Relaxed structures: P63/m Si3N4(10-10) on Fm-3m BaF2(111)

3 cells of Si3N4(10-10) on 4 of BaF2(111), with [1-210] along [1-21]; the film is strained by +0.0% and −0.8% in the plane and +0.4% along its normal. The learned potential PET-MAD placed the film on the substrate, for up to three pairs of terminations. DFT then relaxed up to 6 Å on each side of the interface, with the rest of the substrate held and the rest of the film rigid, and the same atoms of each slab alone.

The interface (24 Ba, 48 F, 72 N and 54 Si atoms), relaxed in r2SCAN+rVV10:
198
Lattice="0 7.5386 0 -8.7048 0 0 0 0 53.76" pbc="T T F"
F -6.528 3.768 7.282
F -2.176 3.768 7.282
F -4.352 7.537 7.282
F 0 7.537 7.282
Ba -6.532 1.251 8.107
Ba -2.179 1.251 8.107
Ba -4.355 5.02 8.107
Ba -0.003 5.02 8.107
F -4.353 2.509 9.014
F -0.001 2.509 9.014
F -6.529 6.278 9.014
F -2.177 6.278 9.014
F -6.528 1.258 10.751
F -2.175 1.258 10.751
F -4.352 5.028 10.751
F 0.001 5.028 10.751
Ba -4.357 2.512 11.661
Ba -0.004 2.512 11.661
Ba -6.533 6.282 11.661
Ba -2.181 6.282 11.661
F -4.352 0 12.562
F 0 0 12.562
F -6.529 3.769 12.562
F -2.176 3.769 12.562
F -4.352 2.513 14.339
F 0 2.513 14.339
F -6.529 6.282 14.339
F -2.176 6.282 14.339
Ba -4.352 0 15.227
Ba 0 0 15.227
Ba -6.529 3.769 15.227
Ba -2.176 3.769 15.227
F -6.529 1.256 16.115
F -2.176 1.256 16.115
F -4.352 5.026 16.115
F 0 5.026 16.115
F -4.352 0 17.892
F 0 0 17.892
F -6.529 3.769 17.892
F -2.176 3.769 17.892
Ba -6.529 1.256 18.781
Ba -2.176 1.256 18.781
Ba -4.352 5.026 18.781
Ba 0 5.026 18.781
F -4.352 2.513 19.669
F 0 2.513 19.669
F -6.529 6.282 19.669
F -2.176 6.282 19.669
F -6.529 1.256 21.446
F -2.176 1.256 21.446
F -4.352 5.026 21.446
F 0 5.026 21.446
Ba -6.504 6.245 22.304
Ba -2.201 6.245 22.304
Ba -4.353 2.485 22.384
Ba 0 2.587 22.386
F 0 0.01 22.989
F -6.458 3.74 23.297
F -2.247 3.74 23.297
F -4.353 7.53 23.267
F -0.001 4.87 24.898
F -6.441 6.429 24.997
F -2.265 6.428 24.997
F -0.001 2.248 25.05
F -4.353 2.325 25.228
Ba -0.001 7.292 25.468
F -4.353 4.959 25.803
Ba -4.353 7.433 25.92
Ba -6.576 3.872 25.952
Ba -2.13 3.872 25.952
F -6.955 1.18 26.896
F -1.752 1.18 26.896
Si -7.215 0.842 28.503
Si -1.493 0.842 28.503
N -0.002 7.537 28.628
N -0.001 4.755 28.707
N -5.767 4.66 28.769
N -2.941 4.66 28.769
N -5.816 7.47 28.797
N -2.892 7.47 28.797
N -7.258 2.354 29.206
N -1.45 2.354 29.206
Si -4.354 0.523 29.449
N -4.354 2.213 29.365
Si -0.002 3.31 29.524
Si -5.797 3.234 29.587
Si -2.911 3.234 29.587
Si -5.891 5.972 29.73
Si -2.817 5.972 29.73
Si -0.001 6.065 29.717
N -7.283 6.241 30.747
N -1.425 6.241 30.747
N -4.354 6.526 30.663
N -5.805 3.505 31.301
N -2.903 3.505 31.301
N -0.002 3.489 31.265
Si -7.268 3.561 32.205
Si -4.354 3.553 32.216
Si -1.44 3.561 32.205
Si -7.268 6.513 32.464
Si -1.44 6.513 32.464
Si -4.354 6.555 32.486
N -5.812 7.373 32.912
N -2.895 7.373 32.912
N -0.002 7.368 32.923
N -7.255 2.189 33.249
N -4.354 2.183 33.249
N -1.452 2.189 33.249
N -7.257 4.954 33.216
N -4.354 4.973 33.188
N -1.451 4.954 33.216
Si -5.805 1.38 33.708
Si -2.903 1.38 33.708
Si -0.001 1.38 33.708
Si -7.255 4.712 34.921
Si -4.354 4.712 34.921
Si -1.452 4.712 34.921
N -5.805 1.161 35.421
N -2.903 1.161 35.421
N -0.001 1.161 35.421
N -5.805 3.913 35.424
N -2.903 3.913 35.424
N -0.001 3.913 35.424
N -7.255 6.286 35.637
N -4.354 6.286 35.637
N -1.452 6.286 35.637
Si -5.804 7.113 36.093
Si -2.903 7.113 36.093
Si -0.001 7.113 36.093
Si -5.804 2.533 36.466
Si -2.903 2.533 36.466
Si -0.001 2.533 36.466
N -7.255 2.567 37.416
N -4.354 2.567 37.416
N -1.452 2.567 37.416
N -5.804 7.294 37.817
N -2.903 7.294 37.817
N -0.001 7.294 37.817
Si -7.255 7.328 38.767
Si -4.354 7.328 38.767
Si -1.452 7.328 38.767
Si -7.255 2.749 39.14
Si -4.354 2.749 39.14
Si -1.452 2.749 39.14
N -5.804 3.575 39.596
N -2.903 3.575 39.596
N -0.001 3.575 39.596
N -7.255 1.161 39.812
N -4.354 1.161 39.812
N -1.452 1.161 39.812
N -7.255 5.949 39.81
N -4.354 5.949 39.81
N -1.452 5.949 39.81
Si -5.805 5.149 40.313
Si -2.903 5.149 40.313
Si -0.001 5.149 40.313
Si -7.255 0.943 41.526
Si -4.354 0.943 41.526
Si -1.452 0.943 41.526
N -5.805 0.147 42.016
N -2.903 0.147 42.016
N -0.002 0.147 42.016
N -5.805 4.923 42.035
N -2.904 4.923 42.035
N -0.002 4.923 42.035
N -7.256 2.508 42.258
N -4.355 2.508 42.258
N -1.453 2.508 42.258
Si -5.805 3.334 42.705
Si -2.904 3.334 42.705
Si -0.002 3.334 42.705
Si -5.807 6.314 43.056
Si -2.905 6.314 43.056
Si -0.003 6.314 43.056
N -7.258 6.379 43.996
N -4.356 6.379 43.996
N -1.454 6.379 43.996
N -5.804 3.457 44.444
N -2.902 3.457 44.444
N -0.001 3.457 44.444
Si -7.255 3.746 45.4
Si -4.353 3.746 45.4
Si -1.451 3.746 45.4
Si -7.257 6.415 45.751
Si -4.355 6.415 45.751
Si -1.454 6.415 45.751
N -5.806 7.349 46.152
N -2.905 7.349 46.152
N -0.003 7.349 46.152
Si -5.805 1.426 46.306
Si -2.904 1.426 46.306
Si -0.002 1.426 46.306
N -7.256 2.217 46.387
N -4.354 2.217 46.387
N -1.452 2.217 46.387
N -7.253 4.963 46.47
N -4.351 4.963 46.47
N -1.45 4.963 46.47

The strained slab of P63/m Si3N4(10-10) alone (72 N and 54 Si atoms), relaxed in r2SCAN+rVV10:
126
Lattice="0 7.5386 0 -8.7048 0 0 0 0 30.72" pbc="T T F"
N -5.764 4.653 6.53
N -2.944 4.652 6.53
N -0.001 4.724 6.506
N -5.822 7.458 6.479
N -2.886 7.458 6.479
N -0.002 7.481 6.479
Si -7.249 0.723 6.651
Si -1.459 0.723 6.652
N -7.258 2.323 6.955
N -1.45 2.323 6.955
Si -4.354 0.537 7.074
N -4.354 2.207 7.103
Si -5.78 3.235 7.307
Si -2.928 3.234 7.307
Si -0.001 3.299 7.27
Si -5.864 5.955 7.458
Si -2.844 5.955 7.458
Si -0.002 5.976 7.519
N -4.354 6.555 8.384
N -7.262 6.307 8.492
N -1.445 6.307 8.492
N -5.809 3.465 9.044
N -2.898 3.464 9.044
N -0.001 3.452 9.022
Si -7.261 3.539 9.952
Si -4.354 3.534 9.953
Si -1.446 3.539 9.952
Si -7.26 6.508 10.227
Si -1.448 6.508 10.227
Si -4.354 6.55 10.215
N -5.809 7.363 10.668
N -2.899 7.363 10.668
N -0.002 7.355 10.679
N -4.354 4.964 10.923
N -7.256 2.175 11.002
N -4.354 2.175 11.004
N -1.452 2.175 11.002
N -7.258 4.941 10.957
N -1.45 4.941 10.957
Si -5.805 1.37 11.456
Si -2.903 1.37 11.456
Si -0.001 1.37 11.456
Si -7.255 4.702 12.669
Si -4.354 4.702 12.669
Si -1.452 4.702 12.669
N -5.805 1.151 13.169
N -2.903 1.151 13.169
N -0.001 1.151 13.169
N -5.805 3.903 13.171
N -2.903 3.903 13.171
N -0.001 3.903 13.171
N -7.255 6.276 13.385
N -4.354 6.276 13.385
N -1.452 6.276 13.385
Si -5.804 7.103 13.841
Si -2.903 7.103 13.841
Si -0.001 7.103 13.841
Si -5.804 2.523 14.214
Si -2.903 2.523 14.214
Si -0.001 2.523 14.214
N -7.255 2.557 15.164
N -4.354 2.557 15.164
N -1.452 2.557 15.164
N -5.804 7.284 15.565
N -2.903 7.284 15.565
N -0.001 7.284 15.565
Si -7.255 7.318 16.515
Si -4.354 7.318 16.515
Si -1.452 7.318 16.515
Si -7.255 2.739 16.888
Si -4.354 2.739 16.888
Si -1.452 2.739 16.888
N -5.804 3.565 17.344
N -2.903 3.565 17.344
N -0.001 3.565 17.344
N -7.255 1.151 17.56
N -4.354 1.151 17.56
N -1.452 1.151 17.56
N -7.255 5.939 17.558
N -4.354 5.939 17.558
N -1.452 5.939 17.558
Si -5.805 5.139 18.061
Si -2.903 5.139 18.061
Si -0.001 5.139 18.061
Si -7.255 0.933 19.274
Si -4.354 0.933 19.274
Si -1.452 0.933 19.274
N -5.805 0.137 19.763
N -2.903 0.137 19.763
N -0.002 0.137 19.763
N -5.805 4.913 19.782
N -2.904 4.913 19.782
N -0.002 4.913 19.782
N -7.256 2.498 20.005
N -4.355 2.498 20.005
N -1.453 2.498 20.005
Si -5.805 3.324 20.452
Si -2.904 3.324 20.452
Si -0.002 3.324 20.452
Si -5.807 6.303 20.803
Si -2.905 6.303 20.803
Si -0.003 6.303 20.803
N -7.258 6.369 21.744
N -4.356 6.369 21.744
N -1.454 6.369 21.744
N -5.804 3.447 22.191
N -2.902 3.447 22.191
N -0.001 3.447 22.191
Si -7.255 3.736 23.148
Si -4.353 3.736 23.148
Si -1.451 3.736 23.148
Si -7.257 6.405 23.499
Si -4.355 6.405 23.499
Si -1.454 6.405 23.499
N -5.806 7.339 23.899
N -2.905 7.339 23.899
N -0.003 7.339 23.899
Si -5.805 1.416 24.053
Si -2.904 1.416 24.053
Si -0.002 1.416 24.053
N -7.256 2.207 24.135
N -4.354 2.207 24.135
N -1.452 2.207 24.135
N -7.253 4.953 24.217
N -4.351 4.953 24.217
N -1.45 4.953 24.217
